Relaxed crystal structures

Sc3PdCu8 (P3m1), relaxed in r2SCAN:
{"group": "P3m1", "cell": {"a": 4.915, "c": 8.09}, "sites": [["Sc", "1a", 0, 0, 0], ["Sc", "1a", 0, 0, 0.3955], ["Sc", "1b", "1/3", "2/3", 0.5582], ["Pd", "1b", "1/3", "2/3", 0.9095], ["Cu", "1c", "2/3", "1/3", 0.456], ["Cu", "1c", "2/3", "1/3", 0.962], ["Cu", "3d", 0.4968, 0.5032, 0.2105], ["Cu", "3d", 0.8336, 0.1664, 0.7121]]}

Sc3PdCu8 (R-3m), relaxed in r2SCAN:
{"group": "R-3m", "cell": {"a": 4.901, "c": 25.043}, "sites": [["Sc", "3a", 0, 0, 0], ["Sc", "6c", 0, 0, 0.1393], ["Pd", "3b", 0, 0, 0.5], ["Cu", "6c", 0, 0, 0.333], ["Cu", "18h", 0.5015, 0.4985, 0.0809]]}
